Relaxed crystal structures

Ca4Ga6O13 (I-43m), relaxed in HSE06:
{"group": "I-43m", "cell": {"a": 9.001}, "sites": [["Ca", "8c", 0.1501, 0.1501, 0.1501], ["Ga", "12d", 0.25, 0.5, 0], ["O", "24g", 0.1369, 0.1369, 0.3989], ["O", "2a", 0, 0, 0]]}

Ca4Ga6O12(O2) (Fmm2), relaxed in HSE06:
{"group": "Fmm2", "cell": {"a": 13.048, "b": 12.822, "c": 9.077}, "sites": [["Ca", "8d", 0.1692, 0, 0.16], ["Ca", "8c", 0, 0.1532, -0.1597], ["Ga", "16e", 0.3768, 0.1262, -0.0022], ["Ga", "8b", 0.25, 0.25, 0.2505], ["O", "8d", 0.1379, 0, 0.4029], ["O", "8c", 0, 0.1413, -0.4068], ["O", "16e", 0.2755, 0.1333, 0.1384], ["O", "16e", 0.1318, 0.2717, -0.1433], ["O", "8d", 0.0564, 0, -0.0357]]}

Sr4Ga6O12(O2) (R3m), relaxed in HSE06:
{"group": "R3m", "cell": {"a": 13.178, "c": 8.141}, "sites": [["Sr", "3a", 0, 0, 0.324], ["Sr", "9b", 0.1072, -0.1072, -0.118], ["Ga", "18c", 0.0002, 0.7485, 0.49], ["O", "9b", 0.0932, -0.0932, 0.4569], ["O", "9b", 0.1877, -0.1877, 0.0791], ["O", "18c", -0.2899, -0.0112, -0.291], ["O", "3a", 0, 0, 0.0285], ["O", "3a", 0, 0, -0.1523]]}

Ca4Ga6O12(O2) (Cmc21), relaxed in HSE06:
{"group": "Cmc2_1", "cell": {"a": 12.817, "b": 12.897, "c": 9.087}, "sites": [["Ca", "4a", 0, 0.9133, 0.163], ["Ca", "4a", 0, 0.5916, 0.152], ["Ca", "8b", 0.1554, 0.747, 0.8415], ["Ga", "8b", 0.1258, 0.1259, 0], ["Ga", "8b", 0.3748, 0.8748, -0.0015], ["Ga", "8b", 0.2507, 0.0007, 0.2501], ["O", "4a", 0, 0.8904, 0.4056], ["O", "4a", 0, 0.6149, 0.4005], ["O", "8b", 0.1417, 0.7497, 0.5954], ["O", "8b", 0.1321, 0.0236, 0.1405], ["O", "8b", 0.2701, 0.8816, 0.8604], ["O", "8b", 0.2726, 0.6179, 0.8579], ["O", "8b", 0.1326, 0.4789, 0.1368], ["O", "4a", 0, 0.7722, 0.0178], ["O", "4a", 0, 0.6777, 0.9277]]}

Ca8Ga12O25(O2) (R3m), relaxed in HSEsol:
{"group": "R3m", "cell": {"a": 12.67, "c": 15.568}, "sites": [["Ca", "3a", 0, 0, 0.1635], ["Ca", "9b", -0.1026, 0.1026, -0.0506], ["Ca", "3a", 0, 0, 0.6534], ["Ca", "9b", -0.1006, 0.1006, 0.4531], ["Ga", "18c", 0.0005, 0.251, 0.2534], ["Ga", "18c", -0.0002, 0.25, 0.7526], ["O", "3a", 0, 0, 0.0207], ["O", "3a", 0, 0, -0.0729], ["O", "3a", 0, 0, 0.5028], ["O", "9b", -0.0881, 0.0881, 0.23], ["O", "9b", -0.1789, 0.1789, 0.0454], ["O", "18c", 0.2744, 0.0066, -0.1313], ["O", "9b", -0.0883, 0.0883, 0.7253], ["O", "9b", -0.1795, 0.1795, 0.5444], ["O", "18c", 0.2713, 0.0051, 0.3696]]}

Ca8Ga12O25(O2) (R3m), relaxed in HSE06:
{"group": "R3m", "cell": {"a": 12.776, "c": 15.702}, "sites": [["Ca", "3a", 0, 0, 0.1635], ["Ca", "9b", -0.1029, 0.1029, -0.052], ["Ca", "3a", 0, 0, 0.6528], ["Ca", "9b", -0.1009, 0.1009, 0.4519], ["Ga", "18c", 0.0005, 0.2511, 0.2524], ["Ga", "18c", -0.0001, 0.2501, 0.7515], ["O", "3a", 0, 0, 0.0208], ["O", "3a", 0, 0, -0.0728], ["O", "3a", 0, 0, 0.5017], ["O", "9b", -0.0882, 0.0882, 0.2295], ["O", "9b", -0.1792, 0.1792, 0.0442], ["O", "18c", 0.2746, 0.0064, -0.1326], ["O", "9b", -0.0884, 0.0884, 0.7246], ["O", "9b", -0.1797, 0.1797, 0.5435], ["O", "18c", 0.2716, 0.005, 0.3684]]}

Ca8Ga12O25(O2) (Cmm2), relaxed in HSE06:
{"group": "Cmm2", "cell": {"a": 12.89, "b": 12.777, "c": 9.044}, "sites": [["Ca", "4d", 0.1677, 0, 0.16], ["Ca", "4e", 0, 0.1522, 0.8424], ["Ca", "4d", 0.6511, 0, 0.6501], ["Ca", "4e", 0, 0.6521, 0.3467], ["Ga", "8f", 0.3767, 0.1258, -0.0026], ["Ga", "8f", 0.875, 0.1253, 0.5004], ["Ga", "4c", 0.25, 0.25, 0.2519], ["Ga", "4c", 0.25, 0.25, 0.748], ["O", "4d", 0.1377, 0, 0.4019], ["O", "4e", 0, 0.1395, 0.5963], ["O", "8f", 0.2755, 0.1326, 0.1407], ["O", "8f", 0.1317, 0.2698, 0.8585], ["O", "4d", 0.0569, 0, 0.9644], ["O", "2b", 0, 0.5, 0.4978], ["O", "4d", 0.6364, 0, 0.8998], ["O", "4e", 0, 0.6395, 0.0972], ["O", "8f", 0.768, 0.1317, 0.6344], ["O", "8f", 0.6312, 0.2702, 0.3607]]}

Ca8Ga12O25(O2) (Amm2), relaxed in HSE06:
{"group": "Amm2", "cell": {"a": 12.889, "b": 12.769, "c": 9.046}, "sites": [["Ca", "4c", 0.1671, 0, 0.16], ["Ca", "4d", 0, 0.1534, 0.8407], ["Ca", "4c", 0.6511, 0, 0.6487], ["Ca", "4e", 0.5, 0.1507, 0.3469], ["Ga", "8f", 0.3771, 0.1248, -0.002], ["Ga", "8f", 0.8745, 0.1265, 0.4982], ["Ga", "8f", 0.2521, 0.2514, 0.2492], ["O", "4c", 0.1374, 0, 0.4022], ["O", "4d", 0, 0.1424, 0.5933], ["O", "8f", 0.2759, 0.132, 0.1405], ["O", "8f", 0.1329, 0.2704, 0.8566], ["O", "4c", 0.057, 0, 0.962], ["O", "2b", 0.5, 0, 0.4986], ["O", "4c", 0.6364, 0, 0.898], ["O", "4e", 0.5, 0.1368, 0.0988], ["O", "8f", 0.7675, 0.1321, 0.633], ["O", "8f", 0.63, 0.2694, 0.3611]]}
